Relaxed structures from a DFT study of As on C's site at the Lomer edge dislocation in C (Fd-3m)

They can include metastable forms and reference structures, such as a clean host or a free molecule. Learned potentials proposed many of the starting structures, and made any amorphous part.

The host alone in the dipole's cell (C560), relaxed in r2SCAN:
560
Lattice="12.608 -12.6352 -1.2587 12.6073 12.6352 1.2585 0 0 10.0687" pbc="T T T"
C 12.605 -11.273 -0.001
C 13.979 -10.38 -0.001
C 11.468 -10.335 -0.001
C 12.908 -7.666 -0.001
C 15.445 -7.687 -0.001
C 7.975 -7.567 -0.001
C 10.435 -7.631 -0.001
C 11.686 -6.758 -0.001
C 14.19 -6.77 -0.001
C 16.752 -6.781 -0.001
C 6.722 -6.734 -0.001
C 9.223 -6.74 -0.001
C 5.481 -4.23 -0.001
C 7.963 -4.23 -0.001
C 10.399 -4.131 -0.001
C 12.866 -4.07 -0.001
C 15.412 -4.032 -0.001
C 18.017 -3.97 -0.001
C 20.642 -3.97 -0.001
C 6.722 -3.432 -0.001
C 4.309 -3.303 -0.001
C 9.134 -3.303 -0.001
C 11.558 -3.19 -0.001
C 14.064 -3.148 -0.001
C 16.649 -3.087 -0.001
C 22.01 -3.088 -0.001
C 19.329 -2.997 -0.001
C 5.922 -0.847 -0.001
C 7.521 -0.847 -0.001
C 0.979 -0.472 -0.001
C 3.493 -0.546 -0.001
C 9.95 -0.545 -0.001
C 12.464 -0.472 -0.001
C 14.999 -0.424 -0.001
C 23.66 -0.424 -0.001
C 17.606 -0.31 -0.001
C 21.052 -0.31 -0.001
C 12.464 -12.16 1.258
C 14.064 -9.485 1.258
C 11.558 -9.443 1.258
C 12.866 -8.563 1.258
C 15.412 -8.6 1.258
C 10.399 -8.501 1.258
C 6.722 -5.899 1.258
C 9.223 -5.893 1.258
C 11.686 -5.875 1.258
C 14.19 -5.862 1.258
C 16.752 -5.852 1.258
C 19.329 -5.846 1.258
C 5.468 -5.065 1.258
C 7.975 -5.065 1.258
C 10.435 -5.001 1.258
C 12.908 -4.966 1.258
C 15.445 -4.945 1.258
C 18.034 -4.904 1.258
C 6.722 -2.623 1.258
C 4.375 -2.437 1.258
C 9.068 -2.437 1.258
C 11.468 -2.297 1.258
C 13.979 -2.253 1.258
C 16.582 -2.183 1.258
C 22.076 -2.183 1.258
C 19.33 -2.073 1.258
C 5.636 -1.674 1.258
C 7.808 -1.674 1.258
C 3.313 -1.433 1.258
C 10.13 -1.433 1.258
C 12.605 -1.359 1.258
C 15.139 -1.308 1.258
C 23.519 -1.308 1.258
C 17.774 -1.187 1.258
C 20.885 -1.187 1.258
C 5.166 1.19 1.258
C 8.277 1.19 1.258
C 2.532 1.311 1.258
C 10.911 1.311 1.258
C 13.446 1.362 1.258
C 15.921 1.436 1.258
C 22.738 1.436 1.258
C 18.243 1.676 1.258
C 20.415 1.676 1.258
C 6.721 2.076 1.258
C 3.974 2.186 1.258
C 9.468 2.186 1.258
C 12.072 2.256 1.258
C 14.583 2.3 1.258
C 16.983 2.44 1.258
C 21.675 2.44 1.258
C 19.329 2.626 1.258
C 5.426 4.906 1.258
C 8.016 4.906 1.258
C 10.605 4.948 1.258
C 13.143 4.969 1.258
C 15.616 5.004 1.258
C 18.076 5.068 1.258
C 6.721 5.849 1.258
C 9.298 5.854 1.258
C 11.861 5.865 1.258
C 14.365 5.877 1.258
C 16.828 5.895 1.258
C 15.652 8.504 1.258
C 10.639 8.603 1.258
C 13.185 8.565 1.258
C 14.492 9.445 1.258
C 11.987 9.487 1.258
C 12.605 -11.273 2.516
C 13.979 -10.38 2.516
C 11.468 -10.335 2.516
C 12.908 -7.666 2.516
C 15.445 -7.687 2.516
C 7.975 -7.567 2.517
C 10.435 -7.631 2.516
C 11.686 -6.758 2.516
C 14.19 -6.77 2.516
C 16.752 -6.781 2.516
C 6.722 -6.734 2.517
C 9.223 -6.74 2.517
C 5.481 -4.23 2.517
C 7.963 -4.23 2.517
C 10.399 -4.131 2.516
C 12.866 -4.07 2.516
C 15.412 -4.032 2.516
C 18.017 -3.97 2.516
C 20.642 -3.97 2.516
C 6.722 -3.432 2.517
C 4.309 -3.303 2.517
C 9.134 -3.303 2.517
C 11.558 -3.19 2.516
C 14.064 -3.148 2.516
C 16.649 -3.087 2.516
C 22.01 -3.088 2.516
C 19.329 -2.997 2.516
C 5.922 -0.847 2.517
C 7.521 -0.847 2.517
C 0.979 -0.472 2.517
C 3.493 -0.546 2.517
C 9.95 -0.545 2.517
C 12.464 -0.472 2.517
C 14.999 -0.424 2.516
C 23.66 -0.424 2.516
C 17.606 -0.31 2.516
C 21.052 -0.31 2.516
C 4.999 0.313 2.517
C 8.444 0.313 2.517
C 2.391 0.426 2.517
C 11.052 0.427 2.517
C 13.587 0.475 2.516
C 16.101 0.548 2.516
C 22.558 0.548 2.516
C 18.529 0.849 2.516
C 20.129 0.849 2.516
C 6.721 3 2.517
C 4.041 3.09 2.517
C 9.402 3.09 2.517
C 11.987 3.15 2.516
C 14.493 3.192 2.516
C 16.916 3.306 2.516
C 21.742 3.306 2.516
C 19.329 3.435 2.516
C 5.409 3.973 2.517
C 8.034 3.973 2.517
C 10.639 4.035 2.516
C 13.185 4.072 2.516
C 15.652 4.134 2.516
C 18.088 4.232 2.516
C 20.57 4.232 2.516
C 16.828 6.742 2.516
C 9.298 6.783 2.516
C 11.861 6.773 2.516
C 14.365 6.761 2.516
C 15.616 7.634 2.516
C 8.016 7.732 2.516
C 10.605 7.69 2.516
C 13.143 7.669 2.516
C 14.582 10.338 2.516
C 12.072 10.382 2.516
C 13.446 11.276 2.516
C 12.464 -12.16 3.775
C 14.064 -9.485 3.775
C 11.558 -9.443 3.775
C 12.866 -8.563 3.775
C 15.412 -8.6 3.775
C 10.399 -8.501 3.775
C 6.722 -5.899 3.775
C 9.223 -5.893 3.775
C 11.686 -5.875 3.775
C 14.19 -5.862 3.775
C 16.752 -5.852 3.775
C 19.329 -5.846 3.775
C 5.468 -5.065 3.775
C 7.975 -5.065 3.775
C 10.435 -5.001 3.775
C 12.908 -4.966 3.775
C 15.445 -4.945 3.775
C 18.034 -4.904 3.775
C 6.722 -2.623 3.775
C 4.375 -2.437 3.775
C 9.068 -2.437 3.775
C 11.468 -2.297 3.775
C 13.979 -2.253 3.775
C 16.582 -2.183 3.775
C 22.076 -2.183 3.775
C 19.329 -2.073 3.775
C 5.636 -1.674 3.775
C 7.808 -1.674 3.775
C 3.313 -1.433 3.775
C 10.13 -1.433 3.775
C 12.605 -1.359 3.775
C 15.139 -1.308 3.775
C 23.519 -1.308 3.775
C 17.774 -1.187 3.775
C 20.885 -1.187 3.775
C 5.166 1.19 3.775
C 8.277 1.19 3.775
C 2.532 1.311 3.775
C 10.911 1.311 3.775
C 13.446 1.362 3.775
C 15.921 1.436 3.775
C 22.738 1.436 3.775
C 18.243 1.676 3.775
C 20.415 1.676 3.775
C 6.721 2.076 3.775
C 3.974 2.186 3.775
C 9.468 2.186 3.775
C 12.072 2.256 3.775
C 14.583 2.3 3.775
C 16.983 2.44 3.775
C 21.675 2.44 3.775
C 19.329 2.626 3.775
C 5.426 4.906 3.775
C 8.016 4.906 3.775
C 10.605 4.948 3.775
C 13.143 4.969 3.775
C 15.616 5.004 3.775
C 18.076 5.068 3.775
C 6.721 5.849 3.775
C 9.298 5.854 3.775
C 11.861 5.865 3.775
C 14.365 5.877 3.775
C 16.828 5.895 3.775
C 15.652 8.504 3.775
C 10.639 8.603 3.775
C 13.185 8.565 3.775
C 14.492 9.445 3.775
C 11.987 9.487 3.775
C 12.605 -11.273 5.034
C 13.979 -10.38 5.034
C 11.468 -10.335 5.034
C 12.908 -7.666 5.034
C 15.445 -7.687 5.034
C 7.975 -7.567 5.034
C 10.435 -7.631 5.034
C 11.686 -6.758 5.034
C 14.19 -6.77 5.034
C 16.752 -6.781 5.034
C 6.722 -6.734 5.034
C 9.223 -6.74 5.034
C 5.481 -4.23 5.034
C 7.963 -4.23 5.034
C 10.399 -4.131 5.034
C 12.866 -4.07 5.034
C 15.412 -4.032 5.034
C 18.017 -3.97 5.034
C 20.642 -3.97 5.034
C 6.722 -3.432 5.034
C 4.309 -3.303 5.034
C 9.134 -3.303 5.034
C 11.558 -3.19 5.034
C 14.064 -3.148 5.034
C 16.649 -3.087 5.034
C 22.01 -3.088 5.034
C 19.329 -2.997 5.034
C 5.922 -0.847 5.034
C 7.521 -0.847 5.034
C 0.979 -0.472 5.034
C 3.493 -0.546 5.034
C 9.95 -0.545 5.034
C 12.464 -0.472 5.034
C 14.999 -0.424 5.034
C 23.66 -0.424 5.033
C 17.606 -0.31 5.034
C 21.052 -0.31 5.034
C 4.999 0.313 5.034
C 8.444 0.313 5.034
C 2.391 0.426 5.034
C 11.052 0.426 5.034
C 13.587 0.475 5.034
C 16.101 0.548 5.034
C 22.558 0.548 5.034
C 18.529 0.849 5.034
C 20.129 0.849 5.034
C 6.721 3 5.034
C 4.041 3.09 5.034
C 9.402 3.09 5.034
C 11.987 3.15 5.034
C 14.493 3.192 5.034
C 16.916 3.306 5.034
C 21.742 3.306 5.034
C 19.329 3.435 5.034
C 5.409 3.973 5.034
C 8.034 3.973 5.034
C 10.639 4.035 5.034
C 13.185 4.072 5.034
C 15.652 4.134 5.034
C 18.088 4.232 5.034
C 20.57 4.233 5.034
C 16.828 6.742 5.034
C 9.298 6.783 5.034
C 11.861 6.773 5.034
C 14.365 6.761 5.034
C 15.616 7.634 5.034
C 8.016 7.732 5.034
C 10.605 7.69 5.034
C 13.143 7.669 5.034
C 14.582 10.338 5.034
C 12.072 10.382 5.034
C 13.446 11.276 5.034
C 12.464 -12.16 6.292
C 14.064 -9.485 6.292
C 11.558 -9.443 6.292
C 12.866 -8.563 6.292
C 15.412 -8.6 6.292
C 10.399 -8.501 6.292
C 6.722 -5.899 6.292
C 9.223 -5.893 6.292
C 11.686 -5.875 6.292
C 14.19 -5.862 6.292
C 16.752 -5.852 6.292
C 19.329 -5.846 6.292
C 5.468 -5.065 6.292
C 7.975 -5.065 6.292
C 10.435 -5.002 6.292
C 12.908 -4.966 6.292
C 15.445 -4.945 6.292
C 18.034 -4.904 6.292
C 6.722 -2.623 6.292
C 4.375 -2.437 6.292
C 9.068 -2.437 6.292
C 11.468 -2.297 6.292
C 13.979 -2.253 6.292
C 16.582 -2.183 6.292
C 22.076 -2.183 6.292
C 19.329 -2.073 6.292
C 5.636 -1.674 6.292
C 7.808 -1.674 6.292
C 3.313 -1.433 6.292
C 10.13 -1.433 6.292
C 12.605 -1.359 6.292
C 15.139 -1.308 6.292
C 23.519 -1.308 6.292
C 17.774 -1.187 6.292
C 20.885 -1.187 6.292
C 5.166 1.19 6.292
C 8.277 1.19 6.292
C 2.532 1.311 6.292
C 10.911 1.311 6.292
C 13.446 1.362 6.292
C 15.921 1.436 6.292
C 22.738 1.436 6.292
C 18.243 1.676 6.292
C 20.415 1.676 6.292
C 6.721 2.076 6.292
C 3.974 2.186 6.292
C 9.468 2.186 6.292
C 12.072 2.256 6.292
C 14.583 2.3 6.292
C 16.983 2.44 6.292
C 21.675 2.44 6.292
C 19.329 2.626 6.292
C 5.426 4.906 6.292
C 8.016 4.906 6.292
C 10.605 4.948 6.292
C 13.143 4.969 6.292
C 15.616 5.004 6.292
C 18.076 5.068 6.292
C 6.721 5.849 6.292
C 9.298 5.854 6.292
C 11.861 5.865 6.292
C 14.365 5.877 6.292
C 16.828 5.895 6.292
C 15.652 8.504 6.292
C 10.639 8.603 6.292
C 13.185 8.565 6.292
C 14.492 9.445 6.292
C 11.987 9.487 6.292
C 12.605 -11.273 7.551
C 13.979 -10.38 7.551
C 11.468 -10.335 7.551
C 12.908 -7.666 7.551
C 15.445 -7.687 7.551
C 7.975 -7.567 7.551
C 10.435 -7.631 7.551
C 11.686 -6.758 7.551
C 14.19 -6.77 7.551
C 16.752 -6.781 7.551
C 6.722 -6.734 7.551
C 9.223 -6.74 7.551
C 5.481 -4.23 7.551
C 7.963 -4.23 7.551
C 10.399 -4.131 7.551
C 12.866 -4.07 7.551
C 15.412 -4.032 7.551
C 18.017 -3.97 7.551
C 20.642 -3.97 7.551
C 6.722 -3.432 7.551
C 4.309 -3.303 7.551
C 9.134 -3.303 7.551
C 11.558 -3.19 7.551
C 14.064 -3.148 7.551
C 16.649 -3.087 7.551
C 22.01 -3.088 7.551
C 19.329 -2.997 7.551
C 5.922 -0.847 7.551
C 7.521 -0.847 7.551
C 0.979 -0.472 7.551
C 3.493 -0.546 7.551
C 9.95 -0.545 7.551
C 12.464 -0.472 7.551
C 14.999 -0.424 7.551
C 23.66 -0.424 7.551
C 17.606 -0.31 7.551
C 21.052 -0.31 7.551
C 4.999 0.313 7.551
C 8.444 0.313 7.551
C 2.391 0.426 7.551
C 11.052 0.427 7.551
C 13.587 0.475 7.551
C 16.101 0.548 7.551
C 22.558 0.548 7.551
C 18.529 0.849 7.551
C 20.129 0.849 7.551
C 6.721 3 7.551
C 4.041 3.09 7.551
C 9.402 3.09 7.551
C 11.987 3.15 7.551
C 14.493 3.192 7.551
C 16.916 3.306 7.551
C 21.742 3.306 7.551
C 19.329 3.435 7.551
C 5.409 3.973 7.551
C 8.034 3.972 7.551
C 10.639 4.035 7.551
C 13.185 4.072 7.551
C 15.652 4.134 7.551
C 18.088 4.232 7.551
C 20.57 4.232 7.551
C 16.828 6.742 7.551
C 9.298 6.783 7.551
C 11.861 6.773 7.551
C 14.365 6.761 7.551
C 15.616 7.634 7.551
C 8.016 7.732 7.551
C 10.605 7.69 7.551
C 13.143 7.669 7.551
C 14.582 10.338 7.551
C 12.072 10.382 7.551
C 13.446 11.276 7.551
C 12.464 -12.16 8.809
C 14.064 -9.485 8.809
C 11.558 -9.443 8.809
C 12.866 -8.563 8.809
C 15.412 -8.6 8.809
C 10.399 -8.501 8.809
C 6.722 -5.899 8.809
C 9.223 -5.893 8.809
C 11.686 -5.875 8.809
C 14.19 -5.862 8.809
C 16.752 -5.852 8.809
C 19.329 -5.846 8.809
C 5.468 -5.065 8.809
C 7.975 -5.065 8.809
C 10.435 -5.002 8.809
C 12.908 -4.966 8.809
C 15.445 -4.945 8.809
C 18.034 -4.904 8.809
C 6.722 -2.623 8.809
C 4.375 -2.437 8.809
C 9.068 -2.437 8.809
C 11.468 -2.297 8.809
C 13.979 -2.253 8.809
C 16.582 -2.183 8.809
C 22.076 -2.183 8.809
C 19.329 -2.073 8.809
C 5.636 -1.674 8.809
C 7.808 -1.674 8.809
C 3.313 -1.433 8.809
C 10.13 -1.433 8.809
C 12.605 -1.359 8.809
C 15.139 -1.308 8.809
C 23.519 -1.308 8.809
C 17.774 -1.187 8.809
C 20.885 -1.187 8.809
C 5.166 1.19 8.809
C 8.277 1.19 8.809
C 2.532 1.311 8.809
C 10.911 1.311 8.809
C 13.446 1.362 8.809
C 15.921 1.436 8.809
C 22.738 1.436 8.809
C 18.243 1.676 8.809
C 20.415 1.676 8.809
C 6.721 2.076 8.809
C 3.974 2.186 8.809
C 9.468 2.186 8.809
C 12.072 2.256 8.809
C 14.583 2.3 8.809
C 16.983 2.44 8.809
C 21.675 2.44 8.809
C 19.329 2.626 8.809
C 5.426 4.906 8.809
C 8.016 4.906 8.809
C 10.605 4.948 8.809
C 13.143 4.969 8.809
C 15.616 5.004 8.809
C 18.076 5.068 8.809
C 6.721 5.849 8.809
C 9.298 5.854 8.809
C 11.861 5.865 8.809
C 14.365 5.877 8.809
C 16.828 5.895 8.809
C 15.652 8.504 8.809
C 10.639 8.603 8.809
C 13.185 8.565 8.809
C 14.492 9.445 8.809
C 11.987 9.487 8.809
C 4.999 0.313 10.068
C 8.444 0.313 10.068
C 2.391 0.426 10.068
C 11.052 0.426 10.068
C 13.587 0.475 10.068
C 16.101 0.548 10.068
C 22.558 0.548 10.068
C 18.529 0.849 10.068
C 20.129 0.849 10.068
C 6.721 3 10.068
C 4.041 3.09 10.068
C 9.402 3.09 10.068
C 11.987 3.15 10.068
C 14.493 3.192 10.068
C 16.916 3.306 10.068
C 21.742 3.306 10.068
C 19.329 3.435 10.068
C 5.409 3.973 10.068
C 8.034 3.972 10.068
C 10.639 4.035 10.068
C 13.185 4.072 10.068
C 15.652 4.134 10.068
C 18.088 4.232 10.068
C 20.57 4.232 10.068
C 16.828 6.742 10.068
C 9.298 6.783 10.068
C 11.861 6.773 10.068
C 14.365 6.761 10.068
C 15.616 7.634 10.068
C 8.016 7.732 10.068
C 10.605 7.69 10.068
C 13.143 7.669 10.068
C 14.582 10.338 10.068
C 12.072 10.382 10.068
C 13.446 11.276 10.068
